Relaxed structures from a DFT study of interstitial Ti in Ta2O5 (C2/c)

They can include metastable forms and reference structures, such as a clean host or a free molecule. Learned potentials proposed many of the starting structures, and made any amorphous part.

A periodic cell (O120Ta48Ti, charge +4), relaxed in r2SCAN:
169
Lattice="-12.8228 0 -0.0563 -3.7247 7.3006 -10.7666 -3.7247 -7.3006 -10.7666" pbc="T T T"
O -17.828 -0.394 -20.92
O -7.783 0.52 -20.174
Ta -18.769 0.983 -20.055
O -10.566 -0.364 -19.521
O -13.074 0.266 -19.03
O -16.022 -0.254 -18.765
O -12.081 -2.089 -18.167
O -18.53 0.381 -18.185
Ta -10.232 -1.238 -17.553
Ta -16.598 1.274 -17.634
O -8.468 -0.5 -17.484
Ta -13.059 1.226 -17.459
O -14.844 1.96 -17.55
Ta -6.713 -1.242 -17.374
O -17.679 -2.08 -16.877
O -11.255 0.33 -16.857
O -17.66 2.79 -16.898
O -13.785 -0.268 -16.361
O -7.394 -2.735 -16.306
O -7.338 2.153 -16.321
O -16.625 0.296 -16.059
O -10.238 -2.173 -15.974
O -10.23 2.691 -16.033
O -12.767 -2.774 -15.482
O -6.339 -0.353 -15.466
O -12.732 2.068 -15.507
Ta -17.296 -1.172 -14.973
Ta -10.968 -3.662 -14.88
Ta -10.897 1.191 -14.911
O -15.522 2.898 -14.853
Ta -17.28 3.606 -14.907
O -9.184 -4.406 -14.799
O -15.551 -1.942 -14.819
Ta -13.787 -1.197 -14.782
O -9.124 0.483 -14.811
Ta -13.741 3.615 -14.794
Ta -7.446 -3.695 -14.733
Ta -7.357 1.203 -14.727
O -11.93 -0.359 -14.155
O -11.917 4.516 -14.19
O -5.498 -2.777 -14.14
O -5.504 2.081 -14.147
O -14.501 -4.621 -13.671
O -14.428 0.293 -13.657
O -14.444 5.125 -13.703
O -8.025 -2.175 -13.623
O -8.006 2.711 -13.625
O -17.325 -0.274 -13.368
O -17.314 4.593 -13.357
O -17.32 -5.157 -13.344
O -10.955 -2.714 -13.3
O -10.903 2.16 -13.344
O -7.013 -4.516 -12.759
O -13.464 -2.085 -12.825
O -7.011 0.342 -12.778
O -13.406 2.801 -12.824
O -6.999 5.226 -12.772
Ta -5.267 -3.606 -12.378
Ta -11.55 3.691 -12.263
Ta -11.584 -6.13 -12.246
Ta -14.322 -3.652 -12.162
Ta -11.58 -1.162 -12.226
Ta -5.157 1.239 -12.195
O -16.214 1.953 -12.175
Ta -5.154 6.103 -12.189
O -9.825 -5.369 -12.105
Ta -8.019 -1.198 -12.056
O -9.81 -0.505 -12.1
Ta -14.424 1.282 -12.098
O -9.783 4.386 -12.145
Ta -14.442 6.048 -12.126
Ta -8.064 -6.093 -11.992
O -16.239 -3.056 -11.965
Ta -8.007 3.665 -12.046
O -12.679 -4.538 -11.483
O -6.185 -2.093 -11.475
O -12.598 0.373 -11.494
O -6.176 2.775 -11.453
O -12.589 5.216 -11.498
O -15.103 -0.234 -10.973
O -15.104 4.58 -10.976
O -8.692 -2.705 -10.935
O -8.688 2.164 -10.932
O -8.676 7.015 -10.907
O -15.187 -5.094 -10.81
O -11.607 -7.045 -10.651
O -11.75 -2.169 -10.661
O -11.556 2.742 -10.66
O -5.131 0.255 -10.623
O -5.176 5.152 -10.612
O -5.073 -4.469 -10.54
O -7.637 -5.2 -10.097
O -14.355 -2.811 -10.069
O -7.665 -0.35 -10.086
O -14.086 2.1 -10.126
O -7.675 4.513 -10.088
Ti -3.474 -3.721 -9.925
Ta -12.208 1.279 -9.571
Ta -5.893 -6.171 -9.491
Ta -12.26 -3.67 -9.524
Ta -5.913 -1.162 -9.506
O -10.47 0.495 -9.452
Ta -5.83 3.634 -9.504
Ta -12.221 6.022 -9.541
O -10.501 -4.35 -9.447
Ta -8.7 -3.647 -9.357
O -4.032 -1.979 -9.407
O -4.058 2.931 -9.411
Ta -15.109 3.638 -9.389
O -10.463 5.318 -9.434
Ta -15.02 -1.004 -9.327
Ta -8.708 1.239 -9.342
Ta -8.699 6.021 -9.331
O -13.319 -5.219 -8.793
O -6.848 -2.767 -8.784
O -13.262 -0.322 -8.806
O -6.859 2.089 -8.766
O -13.268 4.52 -8.802
O -3.041 -4.504 -8.295
O -9.364 -2.154 -8.27
O -3.044 0.334 -8.204
O -9.381 2.716 -8.24
O -2.941 5.168 -8.221
O -5.839 -5.13 -7.967
O -12.3 -2.695 -7.974
O -12.257 2.173 -7.964
O -5.834 -0.258 -7.928
O -5.846 4.587 -7.921
O -8.339 -4.517 -7.426
O -14.781 -2.055 -7.407
O -8.347 0.349 -7.41
O -14.776 2.789 -7.425
Ta -6.511 -3.642 -6.83
Ta -12.925 -1.198 -6.806
O -11.145 -0.501 -6.761
Ta -6.539 1.262 -6.81
Ta -12.936 3.665 -6.841
O -11.163 4.384 -6.75
O -4.716 -2.933 -6.739
Ta -9.371 -1.2 -6.687
O -4.756 1.969 -6.697
Ta -9.397 3.671 -6.655
Ta -2.992 1.288 -6.587
Ta -2.943 -3.562 -6.517
O -7.516 -2.088 -6.096
O -13.949 0.352 -6.109
O -7.551 2.787 -6.07
O -10.022 -2.725 -5.596
O -10.051 2.153 -5.558
O -3.627 -0.257 -5.513
O -12.919 -2.171 -5.257
O -6.524 0.275 -5.251
O -12.945 2.706 -5.265
O -2.619 -2.777 -4.701
O -9.026 -0.366 -4.74
O -2.636 2.096 -4.673
Ta -7.159 -1.251 -4.173
Ta -13.581 1.183 -4.174
O -5.394 -1.944 -4.051
O -11.826 0.462 -4.088
Ta -10.04 1.146 -4.016
Ta -3.635 -1.192 -3.924
O -1.791 -0.343 -3.367
O -8.248 2.082 -3.386
O -4.313 0.29 -2.83
O -7.189 -0.284 -2.577
O -9.715 0.333 -2.049
O -12.477 -0.499 -1.395
O -2.43 0.394 -0.677

A periodic cell (O120Ta48Ti, charge +2, atomic moments summing to 1.7 μB), relaxed in r2SCAN:
169
Lattice="-12.8228 0 -0.0563 -3.7247 7.3006 -10.7666 -3.7247 -7.3006 -10.7666" pbc="T T T"
O -17.807 -0.394 -20.905
O -7.783 0.487 -20.183
O -10.578 -0.362 -19.539
O -13.08 0.269 -19.027
O -15.985 -0.264 -18.756
O -12.075 -2.087 -18.178
O -18.493 0.354 -18.196
Ta -10.231 -1.216 -17.583
Ta -16.611 1.251 -17.63
O -8.459 -0.496 -17.501
Ta -13.068 1.237 -17.461
O -14.849 1.953 -17.545
Ta -6.693 -1.222 -17.394
O -17.664 -2.084 -16.888
O -11.249 0.342 -16.866
O -17.65 2.785 -16.901
O -13.767 -0.265 -16.354
O -7.375 -2.72 -16.315
O -7.333 2.16 -16.317
O -16.631 0.279 -16.059
O -10.237 -2.164 -16.008
O -10.229 2.702 -16.038
O -12.754 -2.773 -15.493
O -6.333 -0.348 -15.472
O -12.734 2.082 -15.508
Ta -17.3 -1.211 -14.96
Ta -10.933 -3.66 -14.9
Ta -10.896 1.199 -14.921
O -15.525 2.914 -14.858
Ta -17.295 3.62 -14.931
O -9.158 -4.386 -14.819
O -15.538 -1.94 -14.835
Ta -13.766 -1.207 -14.781
O -9.121 0.491 -14.825
Ta -13.749 3.628 -14.785
Ta -7.399 -3.676 -14.737
Ta -7.349 1.2 -14.736
O -5.523 -2.773 -14.171
O -11.92 -0.346 -14.174
O -5.501 2.083 -14.153
O -11.91 4.52 -14.192
O -14.466 -4.614 -13.692
O -14.424 0.289 -13.66
O -14.426 5.133 -13.674
O -8.026 -2.162 -13.624
O -8.007 2.707 -13.626
O -17.314 -5.142 -13.37
O -17.319 -0.274 -13.374
O -10.898 2.167 -13.352
O -17.31 4.594 -13.371
O -10.922 -2.701 -13.326
O -7.023 -4.519 -12.791
O -13.421 -2.073 -12.831
O -7.003 0.348 -12.785
O -13.404 2.796 -12.825
O -6.995 5.217 -12.787
Ta -5.231 -3.598 -12.318
Ta -11.553 3.688 -12.257
Ta -11.564 -6.105 -12.248
Ta -14.311 -3.656 -12.156
Ta -11.572 -1.172 -12.232
Ta -5.155 1.239 -12.207
O -16.207 1.95 -12.177
O -9.783 4.386 -12.15
Ta -5.155 6.103 -12.204
O -9.803 -5.367 -12.132
O -16.201 -2.989 -12.093
Ta -8.019 -1.192 -12.054
O -9.801 -0.488 -12.119
Ta -14.421 1.27 -12.099
Ta -8.008 3.668 -12.053
Ta -14.432 6.08 -12.102
Ta -8.032 -6.08 -12.032
O -12.598 -4.517 -11.509
O -6.185 -2.078 -11.47
O -12.591 0.37 -11.501
O -6.173 2.777 -11.465
O -12.582 5.215 -11.505
O -15.097 -0.25 -10.982
O -15.098 4.587 -10.974
O -15.082 -5.158 -10.915
O -8.691 -2.699 -10.941
O -8.685 2.166 -10.937
O -8.684 7.023 -10.926
O -11.585 -7.038 -10.662
O -11.685 -2.156 -10.661
O -11.558 2.73 -10.668
O -5.135 -4.582 -10.613
O -5.14 0.266 -10.632
O -5.166 5.144 -10.631
O -7.658 -5.209 -10.104
Ti -16.251 -3.702 -10.133
O -14.244 -2.818 -10.076
O -7.669 -0.343 -10.091
O -14.081 2.098 -10.134
O -7.671 4.518 -10.101
Ta -12.214 1.254 -9.57
Ta -5.865 -6.145 -9.505
O -10.484 -4.353 -9.453
Ta -12.254 -3.668 -9.526
Ta -5.875 -1.182 -9.509
O -10.464 0.499 -9.46
Ta -5.829 3.637 -9.517
O -10.463 5.335 -9.451
Ta -12.23 6.043 -9.547
Ta -8.691 -3.658 -9.369
Ta -8.694 1.224 -9.356
O -4.055 2.932 -9.423
Ta -15.104 3.638 -9.394
Ta -8.695 6.045 -9.357
Ta -15.073 -6.241 -9.323
O -4.048 -1.948 -9.347
Ta -15.035 -1.054 -9.345
O -13.279 -5.22 -8.804
O -6.839 -2.77 -8.791
O -13.254 -0.323 -8.811
O -6.854 2.095 -8.777
O -13.259 4.518 -8.809
O -2.974 -4.54 -8.269
O -9.353 -2.156 -8.267
O -9.37 2.715 -8.25
O -2.998 0.341 -8.217
O -2.941 5.153 -8.223
O -5.832 -5.129 -7.964
O -12.27 -2.693 -7.973
O -12.245 2.174 -7.977
O -5.838 -0.247 -7.937
O -5.838 4.595 -7.941
O -8.338 -4.514 -7.428
O -14.763 -2.056 -7.419
O -8.346 0.356 -7.414
O -14.763 2.792 -7.435
Ta -12.922 3.671 -6.857
Ta -6.503 -3.633 -6.838
Ta -12.915 -1.192 -6.825
O -11.136 -0.492 -6.771
Ta -6.524 1.259 -6.82
O -11.149 4.385 -6.761
O -4.717 -2.927 -6.735
Ta -9.362 -1.196 -6.693
O -4.743 1.968 -6.717
Ta -9.377 3.675 -6.672
Ta -2.941 -3.596 -6.594
Ta -2.973 1.282 -6.604
O -7.514 -2.083 -6.105
O -13.939 0.356 -6.124
O -7.537 2.793 -6.087
O -10.023 -2.71 -5.587
O -10.035 2.155 -5.573
O -3.621 -0.259 -5.532
O -12.907 -2.163 -5.271
O -6.513 0.277 -5.261
O -12.927 2.704 -5.287
O -2.602 -2.779 -4.709
O -9.014 -0.361 -4.743
O -2.619 2.096 -4.693
Ta -7.159 -1.245 -4.171
Ta -13.575 1.194 -4.179
O -5.389 -1.945 -4.063
O -11.813 0.471 -4.097
Ta -3.62 -1.216 -3.955
Ta -10.03 1.165 -4.021
O -1.781 -0.344 -3.384
O -8.217 2.085 -3.407
O -4.298 0.272 -2.847
O -7.176 -0.279 -2.587
O -9.697 0.343 -2.053
O -12.477 -0.497 -1.406
O -2.444 0.361 -0.696

A periodic cell (O120Ta48Ti), relaxed in r2SCAN:
169
Lattice="-12.8228 0 -0.0563 -3.7247 7.3006 -10.7666 -3.7247 -7.3006 -10.7666" pbc="T T T"
O -17.798 -0.4 -20.895
O -7.769 0.477 -20.155
O -10.575 -0.358 -19.537
O -13.084 0.264 -19.015
O -15.983 -0.278 -18.748
O -12.07 -2.091 -18.169
O -18.497 0.354 -18.194
Ta -10.234 -1.214 -17.585
Ta -16.618 1.232 -17.624
O -8.458 -0.5 -17.495
O -14.855 1.943 -17.537
Ta -6.693 -1.229 -17.388
Ta -13.075 1.232 -17.449
O -17.663 -2.086 -16.884
O -11.245 0.346 -16.861
O -17.66 2.774 -16.912
O -7.369 -2.722 -16.304
O -13.756 -0.27 -16.338
O -7.332 2.143 -16.335
O -16.644 0.268 -16.055
O -10.238 -2.168 -16.014
O -10.233 2.707 -16.024
O -12.753 -2.779 -15.481
O -6.334 -0.348 -15.467
O -12.736 2.079 -15.5
Ta -10.923 -3.676 -14.897
Ta -17.304 -1.239 -14.941
Ta -10.897 1.196 -14.915
O -15.536 2.916 -14.862
Ta -17.305 3.631 -14.948
O -9.145 -4.385 -14.814
O -15.533 -1.943 -14.843
Ta -13.762 -1.221 -14.76
O -9.119 0.491 -14.829
Ta -13.756 3.622 -14.774
Ta -7.373 -3.683 -14.718
Ta -7.346 1.2 -14.741
O -5.541 -2.761 -14.176
O -11.916 -0.341 -14.175
O -5.506 2.084 -14.16
O -11.92 4.513 -14.186
O -14.446 -4.653 -13.653
O -14.43 0.293 -13.662
O -14.435 5.121 -13.659
O -8.04 -2.162 -13.62
O -8.012 2.708 -13.63
O -17.336 -5.142 -13.357
O -17.318 -0.27 -13.372
O -17.317 4.589 -13.379
O -10.915 -2.703 -13.33
O -10.896 2.16 -13.345
O -7.041 -4.518 -12.773
O -13.406 -2.043 -12.819
O -7.01 0.351 -12.793
O -13.409 2.785 -12.818
O -6.999 5.208 -12.785
Ta -5.195 -3.579 -12.256
Ta -11.555 -6.104 -12.235
O -16.17 -2.954 -12.218
Ta -11.584 -1.189 -12.224
Ta -5.162 1.238 -12.21
O -16.215 1.95 -12.171
Ta -11.567 3.668 -12.242
Ta -5.161 6.099 -12.205
O -9.79 -5.379 -12.125
Ta -14.309 -3.638 -12.081
Ta -8.043 -1.185 -12.058
O -9.816 -0.474 -12.131
Ta -14.435 1.247 -12.084
Ta -8.02 3.665 -12.052
O -9.792 4.377 -12.146
Ta -14.43 6.079 -12.093
Ta -8.011 -6.072 -12.036
O -12.546 -4.543 -11.498
O -6.226 -2.062 -11.475
O -12.597 0.364 -11.494
O -6.18 2.774 -11.466
O -12.585 5.204 -11.494
O -15.11 -0.264 -10.993
O -15.097 4.585 -10.96
O -15.1 -5.199 -10.928
O -8.709 -2.692 -10.932
O -8.694 2.169 -10.936
O -8.68 7.022 -10.918
O -11.571 -7.059 -10.654
O -11.572 2.713 -10.663
O -5.117 -4.595 -10.58
O -11.639 -2.163 -10.648
O -5.158 0.259 -10.642
O -5.165 5.133 -10.635
Ti -16.176 -3.557 -10.238
O -7.655 -5.208 -10.095
O -14.129 -2.856 -10.079
O -7.705 -0.334 -10.095
O -14.091 2.089 -10.125
O -7.669 4.516 -10.104
Ta -5.831 -6.116 -9.504
Ta -12.236 -3.678 -9.521
Ta -5.888 -1.208 -9.53
O -10.473 0.501 -9.452
Ta -12.243 1.215 -9.548
Ta -5.834 3.631 -9.515
Ta -12.215 6.031 -9.543
O -10.462 -4.383 -9.446
Ta -8.688 -3.662 -9.365
Ta -15.07 -1.142 -9.374
Ta -8.707 1.221 -9.352
O -4.058 2.926 -9.421
Ta -15.105 3.63 -9.384
O -10.451 5.329 -9.44
Ta -8.678 6.054 -9.352
Ta -15.062 -6.231 -9.338
O -4.11 -1.933 -9.271
O -13.274 -5.232 -8.802
O -6.849 -2.781 -8.784
O -13.24 -0.337 -8.803
O -6.863 2.101 -8.779
O -13.258 4.512 -8.806
O -2.994 -4.508 -8.334
O -9.354 -2.164 -8.246
O -2.978 0.326 -8.21
O -9.376 2.722 -8.245
O -2.945 5.147 -8.217
O -12.247 -2.712 -7.955
O -5.883 -0.244 -7.954
O -12.246 2.172 -7.969
O -5.839 -5.139 -7.933
O -5.834 4.594 -7.945
O -8.342 -4.52 -7.413
O -14.759 -2.083 -7.431
O -8.37 0.363 -7.411
O -14.762 2.799 -7.431
Ta -12.92 -1.189 -6.85
Ta -6.505 -3.634 -6.831
O -11.143 -0.492 -6.766
Ta -6.513 1.247 -6.827
Ta -12.919 3.661 -6.849
O -11.148 4.383 -6.752
O -4.719 -2.936 -6.722
Ta -9.364 -1.19 -6.676
O -4.747 1.956 -6.726
Ta -9.376 3.666 -6.659
Ta -2.945 -3.622 -6.632
Ta -2.963 1.256 -6.632
O -7.521 -2.087 -6.105
O -13.942 0.346 -6.113
O -7.539 2.789 -6.083
O -10.031 -2.711 -5.571
O -10.042 2.157 -5.562
O -3.629 -0.264 -5.529
O -12.919 -2.167 -5.287
O -6.512 0.268 -5.262
O -12.925 2.7 -5.278
O -2.612 -2.789 -4.723
O -9.016 -0.361 -4.732
O -2.616 2.092 -4.681
Ta -7.181 -1.238 -4.164
Ta -13.59 1.196 -4.159
O -5.401 -1.946 -4.065
O -11.829 0.46 -4.09
Ta -3.631 -1.23 -3.964
Ta -10.06 1.195 -3.984
O -1.787 -0.356 -3.379
O -8.191 2.074 -3.401
O -4.293 0.26 -2.842
O -7.165 -0.291 -2.578
O -9.684 0.32 -2.038
O -12.48 -0.508 -1.399
O -2.438 0.353 -0.69

A periodic cell (O120Ta48Ti, charge -2), relaxed in r2SCAN:
169
Lattice="-12.8228 0 -0.0563 -3.7247 7.3006 -10.7666 -3.7247 -7.3006 -10.7666" pbc="T T T"
O -17.778 -0.412 -20.895
O -7.773 0.446 -20.171
O -10.577 -0.351 -19.535
O -13.09 0.265 -19.009
O -15.968 -0.281 -18.743
O -12.068 -2.087 -18.166
O -18.478 0.329 -18.189
Ta -10.229 -1.202 -17.591
Ta -16.644 1.235 -17.623
O -8.453 -0.494 -17.495
O -14.865 1.932 -17.531
Ta -6.682 -1.22 -17.388
Ta -13.087 1.232 -17.439
O -17.659 -2.088 -16.876
O -11.247 0.342 -16.862
O -17.638 2.788 -16.918
O -7.357 -2.72 -16.297
O -13.755 -0.281 -16.332
O -7.332 2.186 -16.321
O -10.234 -2.166 -16.022
O -16.646 0.267 -16.047
O -10.249 2.706 -16.027
O -12.746 -2.779 -15.478
O -6.336 -0.342 -15.469
O -12.749 2.074 -15.494
Ta -17.309 3.636 -14.961
Ta -10.914 -3.672 -14.899
Ta -17.297 -1.232 -14.934
Ta -10.892 1.202 -14.921
O -9.137 -4.38 -14.817
O -15.534 -1.948 -14.826
O -9.121 0.498 -14.842
Ta -7.342 1.215 -14.754
O -15.539 2.917 -14.847
Ta -7.362 -3.682 -14.713
Ta -13.759 -1.217 -14.74
Ta -13.759 3.616 -14.747
O -5.539 -2.758 -14.162
O -11.916 -0.345 -14.177
O -5.512 2.093 -14.168
O -11.917 4.507 -14.183
O -14.44 -4.631 -13.673
O -14.434 0.285 -13.654
O -8.046 -2.16 -13.624
O -8.022 2.71 -13.621
O -14.424 5.121 -13.636
O -17.321 -0.265 -13.364
O -17.32 4.589 -13.377
O -17.333 -5.132 -13.347
O -10.902 -2.704 -13.332
O -10.893 2.154 -13.339
O -7.034 -4.513 -12.766
O -13.393 -2.052 -12.812
O -7.014 0.354 -12.795
O -13.412 2.767 -12.803
O -7.005 5.215 -12.779
Ta -11.546 -6.101 -12.235
Ta -5.174 -3.573 -12.239
O -16.178 -2.941 -12.173
Ta -11.591 -1.193 -12.219
Ta -5.179 1.243 -12.207
Ta -11.582 3.646 -12.232
Ta -5.158 6.095 -12.209
O -9.781 -5.374 -12.128
Ta -14.323 -3.652 -12.057
Ta -8.049 -1.182 -12.064
O -9.818 -0.476 -12.142
O -16.217 1.939 -12.148
O -9.805 4.378 -12.147
Ta -14.422 6.091 -12.067
Ta -8.003 -6.066 -12.032
Ta -14.457 1.201 -12.043
Ta -8.033 3.671 -12.048
O -12.527 -4.547 -11.501
O -6.233 -2.068 -11.473
O -12.575 0.365 -11.481
O -6.188 2.794 -11.468
O -12.584 5.196 -11.494
O -15.084 -5.218 -10.996
O -15.066 -0.304 -10.975
O -15.1 4.583 -10.952
O -8.709 -2.69 -10.929
O -8.706 2.184 -10.927
O -8.678 7.025 -10.917
O -11.555 -7.06 -10.658
O -5.11 -4.576 -10.554
O -11.609 -2.168 -10.646
O -5.218 0.297 -10.638
O -11.572 2.716 -10.643
O -5.162 5.136 -10.634
O -7.656 -5.208 -10.095
Ti -16.096 -3.566 -10.125
O -14.063 -2.901 -10.061
O -7.742 -0.316 -10.11
O -14.092 2.083 -10.108
O -7.67 4.523 -10.098
Ta -5.816 -6.107 -9.508
Ta -12.225 -3.682 -9.508
Ta -5.935 -1.205 -9.528
Ta -12.251 1.202 -9.534
Ta -5.837 3.633 -9.519
Ta -12.229 6.045 -9.54
Ta -15.082 -6.192 -9.354
O -10.451 -4.403 -9.449
Ta -8.693 -3.667 -9.364
O -4.163 -1.83 -9.401
O -10.474 0.5 -9.443
O -4.061 2.926 -9.417
Ta -15.104 3.628 -9.376
O -10.451 5.334 -9.441
Ta -15.083 -1.228 -9.33
Ta -8.716 1.229 -9.343
Ta -8.685 6.061 -9.348
O -13.255 -5.246 -8.809
O -6.886 -2.793 -8.776
O -13.218 -0.337 -8.787
O -6.865 2.106 -8.775
O -13.26 4.507 -8.799
O -2.946 -4.611 -8.262
O -9.367 -2.17 -8.233
O -2.985 0.288 -8.186
O -9.381 2.736 -8.242
O -2.948 5.137 -8.209
O -12.239 2.171 -7.958
O -5.834 -5.148 -7.926
O -12.216 -2.706 -7.944
O -5.899 -0.245 -7.941
O -5.832 4.601 -7.949
O -8.355 -4.53 -7.408
O -14.707 -2.042 -7.376
O -8.376 0.367 -7.409
O -14.757 2.793 -7.428
Ta -6.506 -3.629 -6.844
O -4.743 -2.903 -6.755
Ta -12.9 -1.175 -6.847
Ta -6.504 1.245 -6.823
Ta -12.918 3.663 -6.849
Ta -9.361 -1.192 -6.662
O -11.123 -0.468 -6.742
O -4.742 1.958 -6.723
Ta -9.373 3.671 -6.65
O -11.147 4.387 -6.741
Ta -2.958 -3.57 -6.649
Ta -2.957 1.241 -6.636
O -7.521 -2.082 -6.104
O -13.935 0.357 -6.104
O -7.537 2.791 -6.086
O -10.036 2.156 -5.566
O -10.029 -2.71 -5.549
O -3.629 -0.261 -5.519
O -12.9 -2.156 -5.276
O -6.508 0.27 -5.255
O -12.922 2.704 -5.273
O -2.598 -2.769 -4.706
O -9.01 -0.356 -4.722
O -2.612 2.09 -4.666
Ta -7.188 -1.243 -4.163
Ta -13.592 1.201 -4.154
O -5.404 -1.949 -4.068
O -11.83 0.466 -4.077
Ta -3.635 -1.234 -3.958
Ta -10.065 1.214 -3.971
O -1.782 -0.351 -3.372
O -8.178 2.076 -3.402
O -4.286 0.264 -2.837
O -7.159 -0.293 -2.577
O -9.678 0.327 -2.038
O -12.478 -0.51 -1.398
O -2.433 0.358 -0.689

A periodic cell (O120Ta48Ti, charge -1, atomic moments summing to 0.8 μB), relaxed in r2SCAN:
169
Lattice="-12.8228 0 -0.0563 -3.7247 7.3006 -10.7666 -3.7247 -7.3006 -10.7666" pbc="T T T"
O -17.794 -0.403 -20.893
O -7.775 0.46 -20.157
O -10.581 -0.359 -19.537
O -13.09 0.262 -19.015
O -15.98 -0.279 -18.748
O -12.074 -2.091 -18.168
O -18.497 0.346 -18.193
Ta -10.236 -1.21 -17.588
Ta -16.628 1.237 -17.626
O -8.46 -0.498 -17.495
O -14.86 1.939 -17.536
Ta -6.693 -1.224 -17.386
Ta -13.081 1.233 -17.448
O -17.664 -2.087 -16.883
O -11.252 0.34 -16.865
O -17.644 2.78 -16.917
O -7.368 -2.721 -16.301
O -13.761 -0.272 -16.335
O -7.326 2.157 -16.325
O -16.649 0.267 -16.055
O -10.238 -2.17 -16.018
O -10.246 2.7 -16.031
O -12.753 -2.78 -15.481
O -6.336 -0.351 -15.465
O -12.748 2.077 -15.498
Ta -17.31 3.626 -14.952
Ta -10.921 -3.676 -14.9
Ta -17.304 -1.237 -14.941
Ta -10.895 1.199 -14.922
O -15.538 2.916 -14.854
O -9.143 -4.385 -14.815
O -15.536 -1.947 -14.839
Ta -13.763 -1.222 -14.756
O -9.122 0.489 -14.833
Ta -13.759 3.621 -14.769
Ta -7.371 -3.68 -14.714
Ta -7.349 1.199 -14.739
O -5.541 -2.76 -14.17
O -11.924 -0.343 -14.179
O -5.507 2.085 -14.161
O -11.922 4.511 -14.188
O -14.448 -4.648 -13.658
O -14.436 0.289 -13.658
O -14.433 5.122 -13.651
O -8.043 -2.164 -13.619
O -8.017 2.705 -13.625
O -17.335 -5.138 -13.354
O -17.318 -0.268 -13.371
O -17.317 4.588 -13.379
O -10.913 -2.701 -13.335
O -10.902 2.162 -13.345
O -7.039 -4.517 -12.768
O -13.407 -2.048 -12.819
O -7.009 0.35 -12.79
O -13.415 2.783 -12.815
O -7 5.208 -12.783
Ta -11.553 -6.105 -12.239
Ta -5.19 -3.578 -12.248
O -16.172 -2.949 -12.203
Ta -11.589 -1.187 -12.228
Ta -5.169 1.235 -12.207
O -16.217 1.949 -12.165
Ta -11.568 3.663 -12.243
Ta -5.16 6.095 -12.209
O -9.789 -5.378 -12.129
Ta -14.314 -3.643 -12.076
Ta -8.048 -1.185 -12.056
O -9.819 -0.473 -12.13
Ta -14.442 1.24 -12.077
Ta -8.024 3.666 -12.05
O -9.796 4.38 -12.146
Ta -14.428 6.082 -12.083
Ta -8.01 -6.072 -12.034
O -12.544 -4.547 -11.502
O -6.229 -2.065 -11.475
O -12.595 0.366 -11.493
O -6.183 2.778 -11.467
O -12.586 5.202 -11.495
O -15.104 -0.272 -10.991
O -15.1 4.585 -10.955
O -15.1 -5.204 -10.946
O -8.71 -2.691 -10.93
O -8.7 2.174 -10.933
O -8.685 7.021 -10.919
O -11.567 -7.06 -10.659
O -11.641 -2.163 -10.654
O -11.574 2.716 -10.657
O -5.115 -4.596 -10.571
O -5.173 0.262 -10.641
O -5.166 5.133 -10.636
Ti -16.161 -3.557 -10.208
O -7.659 -5.21 -10.095
O -14.118 -2.866 -10.076
O -7.715 -0.327 -10.1
O -14.095 2.087 -10.121
O -7.671 4.518 -10.102
Ta -5.83 -6.118 -9.506
O -10.466 -4.386 -9.455
Ta -12.24 -3.677 -9.519
Ta -5.898 -1.217 -9.531
O -10.476 0.5 -9.452
Ta -12.245 1.216 -9.548
Ta -5.837 3.631 -9.518
Ta -12.223 6.037 -9.543
Ta -8.696 -3.668 -9.365
Ta -15.067 -1.157 -9.365
Ta -8.71 1.22 -9.352
O -4.061 2.927 -9.419
Ta -15.106 3.63 -9.378
O -10.455 5.329 -9.442
Ta -8.685 6.056 -9.351
Ta -15.076 -6.217 -9.34
O -4.115 -1.895 -9.287
O -13.271 -5.237 -8.807
O -6.872 -2.782 -8.786
O -13.232 -0.334 -8.799
O -6.866 2.102 -8.78
O -13.261 4.511 -8.803
O -2.976 -4.541 -8.32
O -9.365 -2.166 -8.245
O -2.974 0.322 -8.204
O -9.38 2.724 -8.245
O -2.948 5.143 -8.212
O -12.239 -2.708 -7.953
O -5.892 -0.248 -7.951
O -12.245 2.172 -7.966
O -5.843 -5.142 -7.935
O -5.838 4.595 -7.947
O -8.355 -4.524 -7.412
O -14.747 -2.072 -7.422
O -8.374 0.364 -7.411
O -14.761 2.8 -7.429
Ta -6.508 -3.63 -6.84
Ta -12.919 -1.189 -6.847
O -11.142 -0.484 -6.762
Ta -6.513 1.243 -6.831
Ta -12.92 3.661 -6.848
O -4.732 -2.926 -6.735
Ta -9.368 -1.192 -6.675
O -4.747 1.954 -6.728
Ta -9.376 3.666 -6.658
O -11.148 4.385 -6.75
Ta -2.956 -3.606 -6.625
Ta -2.962 1.252 -6.63
O -7.531 -2.084 -6.107
O -13.941 0.348 -6.109
O -7.541 2.789 -6.085
O -10.039 -2.708 -5.566
O -10.043 2.157 -5.561
O -3.63 -0.262 -5.525
O -12.916 -2.163 -5.282
O -6.514 0.266 -5.264
O -12.925 2.702 -5.277
O -2.604 -2.781 -4.709
O -9.021 -0.359 -4.729
O -2.616 2.092 -4.676
Ta -7.184 -1.243 -4.17
Ta -13.593 1.197 -4.156
O -5.406 -1.953 -4.067
O -11.831 0.462 -4.086
Ta -3.636 -1.235 -3.963
Ta -10.063 1.198 -3.981
O -1.786 -0.354 -3.378
O -8.191 2.075 -3.404
O -4.292 0.259 -2.84
O -7.166 -0.29 -2.584
O -9.685 0.322 -2.038
O -12.48 -0.508 -1.399
O -2.441 0.35 -0.692
